Relaxed structures: Fm-3m LaN(100) on P4mm BaTiO3(100)

5 cells of LaN(100) on 4 of BaTiO3(100), with [031] along [010]; the film is strained by −3.5% and −4.9% in the plane and +8.4% along its normal. The learned potential PET-MAD placed the film on the substrate, for up to three pairs of terminations. DFT then relaxed up to 6 Å on each side of the interface, with the rest of the substrate held and the rest of the film rigid, and the same atoms of each slab alone.

The interface (20 Ba, 45 La, 45 N, 60 O and 20 Ti atoms), relaxed in r2SCAN+rVV10:
190
Lattice="7.9523 0 0 0 8.0758 0 0 0 56" pbc="T T F"
Ba 0.01 0.02 6.646
Ba 3.986 0.02 6.646
O 1.981 1.968 6.6
O 5.957 1.968 6.6
Ba 0.01 4.058 6.646
Ba 3.986 4.058 6.646
O 1.981 6.006 6.6
O 5.957 6.006 6.6
O 3.968 1.98 8.511
O 7.944 1.98 8.511
Ti 2.004 2.074 8.493
Ti 5.98 2.074 8.493
O 1.986 3.969 8.503
O 5.962 3.969 8.503
O 3.968 6.018 8.511
O 7.944 6.018 8.511
Ti 2.004 6.112 8.493
Ti 5.98 6.112 8.493
O 1.986 8.007 8.503
O 5.962 8.007 8.503
O 1.986 1.972 10.54
O 5.962 1.972 10.54
O 1.986 6.01 10.54
O 5.962 6.01 10.54
Ba 0.004 0.014 10.551
Ba 3.98 0.014 10.551
Ba 0.004 4.052 10.551
Ba 3.98 4.052 10.551
O 0 1.974 12.511
O 3.976 1.974 12.511
Ti 1.988 2.087 12.511
Ti 5.964 2.087 12.511
O 1.988 3.953 12.511
O 5.964 3.953 12.511
O 0 6.012 12.511
O 3.976 6.012 12.511
Ti 1.988 6.125 12.511
Ti 5.964 6.125 12.511
O 1.988 7.991 12.511
O 5.964 7.991 12.511
Ba 0 0.013 14.499
Ba 3.976 0.013 14.499
O 1.988 1.974 14.499
O 5.964 1.974 14.499
Ba 0 4.051 14.499
Ba 3.976 4.051 14.499
O 1.988 6.012 14.499
O 5.964 6.012 14.499
O 0 1.974 16.487
O 3.976 1.974 16.487
Ti 1.988 2.087 16.487
Ti 5.964 2.087 16.487
O 1.988 3.953 16.487
O 5.964 3.953 16.487
O 0 6.012 16.487
O 3.976 6.012 16.487
Ti 1.988 6.125 16.487
Ti 5.964 6.125 16.487
O 1.988 7.991 16.487
O 5.964 7.991 16.487
Ba 0 0.013 18.475
Ba 3.976 0.013 18.475
O 1.988 1.974 18.475
O 5.964 1.974 18.475
Ba 0 4.051 18.475
Ba 3.976 4.051 18.475
O 1.988 6.012 18.475
O 5.964 6.012 18.475
Ti 1.992 2.041 20.396
Ti 5.985 2.042 20.398
Ti 1.994 6.096 20.406
O 0 1.963 20.488
O 3.984 1.963 20.494
O 1.979 3.953 20.482
O 5.966 3.958 20.481
O 3.945 6.023 20.488
O 7.941 6.017 20.496
Ti 5.984 6.117 20.499
O 1.975 7.996 20.49
O 5.969 8.021 20.489
O 2.014 1.946 22.44
Ba 4.032 4.052 22.389
Ba 7.903 4.051 22.417
O 6.021 2.012 22.499
O 1.939 5.98 22.506
O 5.918 6.062 22.481
Ba 4.019 8.012 22.466
Ba 7.926 7.994 22.574
Ti 2.165 1.905 24.22
Ti 6.106 2.179 24.315
Ti 1.881 5.724 24.327
O 4.047 2.117 24.474
O 2 3.869 24.536
O 5.891 0.035 24.634
O 2.053 0.086 24.601
O 0.027 2.007 24.578
O 5.9 4.055 24.602
O 3.79 5.993 24.614
O 0.037 5.975 24.692
Ti 5.702 6.195 24.753
La 4.163 3.759 26.5
N 5.488 6.207 26.711
La 2.8 7.277 26.787
La 0.972 2.088 27.02
La 7.715 5.266 26.97
La 5.974 0.533 27.053
N 3.387 1.514 27.442
N 6.67 2.918 27.443
N 2.176 4.989 27.351
N 0.367 7.95 27.506
La 5.135 6.2 29.683
La 3.541 1.425 29.814
La 6.692 3.002 29.839
La 2.022 4.645 29.769
La 0.4 7.821 29.869
N 5.923 0.484 30.093
N 1.129 2.238 30.127
N 7.51 5.416 30.107
N 4.34 3.886 30.242
N 2.842 7.068 30.184
La 5.939 0.584 32.646
La 1.168 2.199 32.646
La 4.349 3.814 32.646
La 7.53 5.429 32.646
La 2.759 7.045 32.646
N 3.556 1.394 33.029
N 6.737 3.009 33.029
N 1.965 4.624 33.029
N 5.146 6.239 33.029
N 0.375 7.855 33.029
La 3.554 1.391 35.513
La 6.735 3.007 35.513
La 1.963 4.622 35.513
La 5.144 6.237 35.513
La 0.373 7.852 35.513
N 5.941 0.587 35.897
N 1.17 2.202 35.897
N 4.351 3.817 35.897
N 7.532 5.432 35.897
N 2.76 7.047 35.897
La 5.939 0.584 38.381
La 1.168 2.199 38.381
La 4.349 3.814 38.381
La 7.53 5.429 38.381
La 2.759 7.045 38.381
N 3.556 1.394 38.764
N 6.737 3.009 38.764
N 1.965 4.624 38.764
N 5.146 6.239 38.764
N 0.375 7.855 38.764
La 3.554 1.391 41.248
La 6.735 3.007 41.248
La 1.963 4.622 41.248
La 5.144 6.237 41.248
La 0.373 7.852 41.248
N 5.941 0.587 41.632
N 1.17 2.202 41.632
N 4.351 3.817 41.632
N 7.532 5.432 41.632
N 2.76 7.047 41.632
La 5.939 0.584 44.115
La 1.168 2.199 44.115
La 4.349 3.814 44.115
La 7.53 5.429 44.115
La 2.759 7.045 44.115
N 3.556 1.394 44.499
N 6.737 3.009 44.499
N 1.965 4.624 44.499
N 5.146 6.239 44.499
N 0.375 7.855 44.499
La 3.56 1.392 46.97
La 6.741 3.007 46.97
La 1.97 4.622 46.97
La 5.151 6.237 46.97
La 0.379 7.852 46.97
N 5.945 0.587 47.2
N 1.174 2.202 47.2
N 4.355 3.817 47.2
N 7.536 5.433 47.2
N 2.764 7.048 47.2
N 3.564 1.391 49.542
N 6.745 3.006 49.542
N 1.974 4.621 49.542
N 5.155 6.236 49.542
N 0.383 7.851 49.542
La 5.947 0.582 49.643
La 1.175 2.197 49.643
La 4.356 3.813 49.643
La 7.537 5.428 49.643
La 2.766 7.043 49.643

The strained slab of Fm-3m LaN(100) alone (45 La and 45 N atoms), relaxed in r2SCAN+rVV10:
90
Lattice="7.9523 0 0 0 8.0758 0 0 0 35.84" pbc="T T F"
La 5.95 0.558 6.715
La 1.179 2.174 6.715
La 4.36 3.789 6.715
La 7.54 5.404 6.715
La 2.769 7.019 6.715
N 3.564 1.365 6.972
N 6.745 2.98 6.972
N 1.974 4.596 6.972
N 5.155 6.211 6.972
N 0.383 7.826 6.972
N 5.95 0.558 9.334
N 1.179 2.174 9.334
N 4.36 3.789 9.334
N 7.541 5.404 9.334
N 2.769 7.019 9.334
La 3.564 1.365 9.363
La 6.745 2.981 9.363
La 1.974 4.596 9.363
La 5.155 6.211 9.363
La 0.383 7.826 9.363
La 5.95 0.558 12.021
La 1.179 2.173 12.021
La 4.36 3.788 12.021
La 7.541 5.403 12.021
La 2.769 7.019 12.021
N 3.566 1.368 12.405
N 6.747 2.983 12.405
N 1.976 4.598 12.405
N 5.157 6.213 12.405
N 0.385 7.829 12.405
La 3.564 1.365 14.888
La 6.745 2.981 14.888
La 1.974 4.596 14.888
La 5.155 6.211 14.888
La 0.384 7.826 14.888
N 5.952 0.56 15.272
N 1.181 2.176 15.272
N 4.361 3.791 15.272
N 7.542 5.406 15.272
N 2.771 7.021 15.272
La 5.95 0.558 17.756
La 1.179 2.173 17.756
La 4.36 3.788 17.756
La 7.541 5.403 17.756
La 2.769 7.019 17.756
N 3.566 1.368 18.14
N 6.747 2.983 18.14
N 1.976 4.598 18.14
N 5.157 6.213 18.14
N 0.385 7.829 18.14
La 3.564 1.365 20.623
La 6.745 2.981 20.623
La 1.974 4.596 20.623
La 5.155 6.211 20.623
La 0.384 7.826 20.623
N 5.952 0.56 21.007
N 1.181 2.176 21.007
N 4.361 3.791 21.007
N 7.542 5.406 21.007
N 2.771 7.021 21.007
La 5.95 0.558 23.491
La 1.179 2.173 23.491
La 4.36 3.788 23.491
La 7.541 5.403 23.491
La 2.769 7.019 23.491
N 3.566 1.368 23.874
N 6.747 2.983 23.874
N 1.976 4.598 23.874
N 5.157 6.213 23.874
N 0.385 7.829 23.874
La 3.571 1.366 26.345
La 6.752 2.981 26.345
La 1.98 4.596 26.345
La 5.161 6.211 26.345
La 0.39 7.826 26.345
N 5.956 0.561 26.575
N 1.185 2.176 26.575
N 4.365 3.792 26.575
N 7.546 5.407 26.575
N 2.775 7.022 26.575
N 3.575 1.365 28.917
N 6.756 2.98 28.917
N 1.984 4.595 28.917
N 5.165 6.21 28.917
N 0.394 7.825 28.917
La 5.957 0.556 29.018
La 1.186 2.171 29.018
La 4.367 3.787 29.018
La 7.548 5.402 29.018
La 2.776 7.017 29.018

The interface (20 Ba, 45 La, 45 N, 60 O and 20 Ti atoms), relaxed in r2SCAN+rVV10:
190
Lattice="7.9523 0 0 0 8.0758 0 0 0 57.6" pbc="T T F"
O 0.096 1.929 7.238
O 4.073 1.929 7.238
O 0.096 5.967 7.238
O 4.073 5.967 7.238
O 2.035 3.887 7.26
O 6.011 3.887 7.26
O 2.035 7.925 7.26
O 6.011 7.925 7.26
Ti 1.912 2.096 7.37
Ti 5.888 2.096 7.37
Ti 1.912 6.134 7.37
Ti 5.888 6.134 7.37
Ba 3.957 0.009 9.171
Ba 7.934 0.009 9.171
Ba 3.957 4.047 9.171
Ba 7.934 4.047 9.171
O 2.011 1.966 9.251
O 5.987 1.966 9.251
O 2.011 6.004 9.251
O 5.987 6.004 9.251
O 0.048 1.962 11.238
O 4.024 1.962 11.238
O 2.007 3.935 11.241
O 5.984 3.935 11.241
O 0.048 6 11.238
O 4.024 6 11.238
O 2.007 7.973 11.241
O 5.984 7.973 11.241
Ti 1.919 2.101 11.256
Ti 5.895 2.101 11.256
Ti 1.919 6.139 11.256
Ti 5.895 6.139 11.256
Ba 0 0.013 13.224
Ba 3.976 0.013 13.224
O 1.988 1.974 13.224
O 5.964 1.974 13.224
Ba 0 4.051 13.224
Ba 3.976 4.051 13.224
O 1.988 6.012 13.224
O 5.964 6.012 13.224
O 0 1.974 15.212
O 3.976 1.974 15.212
Ti 1.988 2.087 15.212
Ti 5.964 2.087 15.212
O 1.988 3.953 15.212
O 5.964 3.953 15.212
O 0 6.012 15.212
O 3.976 6.012 15.212
Ti 1.988 6.125 15.212
Ti 5.964 6.125 15.212
O 1.988 7.991 15.212
O 5.964 7.991 15.212
Ba 0 0.013 17.2
Ba 3.976 0.013 17.2
O 1.988 1.974 17.2
O 5.964 1.974 17.2
Ba 0 4.051 17.2
Ba 3.976 4.051 17.2
O 1.988 6.012 17.2
O 5.964 6.012 17.2
O 0 1.974 19.188
O 3.976 1.974 19.188
Ti 1.988 2.087 19.188
Ti 5.964 2.087 19.188
O 1.988 3.953 19.188
O 5.964 3.953 19.188
O 0 6.012 19.188
O 3.976 6.012 19.188
Ti 1.988 6.125 19.188
Ti 5.964 6.125 19.188
O 1.988 7.991 19.188
O 5.964 7.991 19.188
Ba 0.005 4.056 21.149
Ba 3.976 4.056 21.15
O 1.985 1.971 21.213
O 5.971 1.996 21.213
O 1.982 6.007 21.157
O 5.965 6.029 21.156
Ba 3.981 8.063 21.15
Ba 7.949 8.064 21.151
O 3.97 6.042 23.147
O 5.976 0.005 23.204
O -0.001 1.995 23.25
Ti 2.006 2.016 23.157
O 3.978 1.995 23.206
Ti 5.966 2.034 23.158
O 1.979 3.952 23.199
O 5.971 4.01 23.182
Ti 5.964 6.05 23.206
O 7.948 6.04 23.179
Ti 1.998 6.084 23.205
O 1.985 8.033 23.19
Ba 3.898 4.031 25.01
Ba 7.928 4.024 24.99
Ba 0.037 8.072 24.996
Ba 4.069 8.069 25.013
O 1.998 5.978 25.097
O 5.923 6.059 25.099
O 2.049 1.896 25.273
O 5.924 2.099 25.274
La 2.344 1.373 27.742
La 5.736 2.719 27.736
La 4.077 6.091 28.14
N 3.321 3.654 28.24
N 4.782 0.459 28.266
N 0.071 2.062 28.334
La 0.907 4.578 28.263
La 7.21 7.633 28.306
N 6.465 5.184 28.464
N 1.659 7.012 28.457
La 4.788 0.505 30.714
La 3.323 3.614 30.698
N 7.192 7.705 30.749
La 0.082 2.068 30.78
N 0.931 4.494 30.756
La 6.417 5.236 30.836
N 4.062 6.094 30.799
La 1.708 6.953 30.833
N 2.436 1.307 31.195
N 5.672 2.812 31.197
La 2.468 1.253 33.581
La 5.649 2.868 33.581
La 0.878 4.484 33.581
La 4.058 6.099 33.581
La 7.239 7.714 33.581
N 4.856 0.448 33.965
N 0.084 2.063 33.965
N 3.265 3.678 33.965
N 6.446 5.294 33.965
N 1.675 6.909 33.965
La 4.854 0.446 36.449
La 0.082 2.061 36.449
La 3.263 3.676 36.449
La 6.444 5.291 36.449
La 1.673 6.906 36.449
N 2.47 1.256 36.832
N 5.651 2.871 36.832
N 0.879 4.486 36.832
N 4.06 6.101 36.832
N 7.241 7.716 36.832
La 2.468 1.253 39.316
La 5.649 2.868 39.316
La 0.878 4.484 39.316
La 4.058 6.099 39.316
La 7.239 7.714 39.316
N 4.856 0.448 39.7
N 0.084 2.063 39.7
N 3.265 3.678 39.7
N 6.446 5.294 39.7
N 1.675 6.909 39.7
La 4.854 0.446 42.184
La 0.082 2.061 42.184
La 3.263 3.676 42.184
La 6.444 5.291 42.184
La 1.673 6.906 42.184
N 2.47 1.256 42.567
N 5.651 2.871 42.567
N 0.879 4.486 42.567
N 4.06 6.101 42.567
N 7.241 7.716 42.567
La 2.468 1.253 45.051
La 5.649 2.868 45.051
La 0.878 4.484 45.051
La 4.058 6.099 45.051
La 7.239 7.714 45.051
N 4.856 0.448 45.435
N 0.084 2.063 45.435
N 3.265 3.678 45.435
N 6.446 5.294 45.435
N 1.675 6.909 45.435
La 4.86 0.446 47.905
La 0.089 2.061 47.905
La 3.27 3.676 47.905
La 6.451 5.291 47.905
La 1.679 6.907 47.905
N 2.474 1.256 48.136
N 5.655 2.872 48.136
N 0.883 4.487 48.136
N 4.064 6.102 48.136
N 7.245 7.717 48.136
N 4.864 0.445 50.478
N 0.093 2.06 50.478
N 3.274 3.675 50.478
N 6.455 5.29 50.478
N 1.683 6.905 50.478
La 2.475 1.252 50.578
La 5.656 2.867 50.578
La 0.885 4.482 50.578
La 4.066 6.097 50.578
La 7.247 7.712 50.578
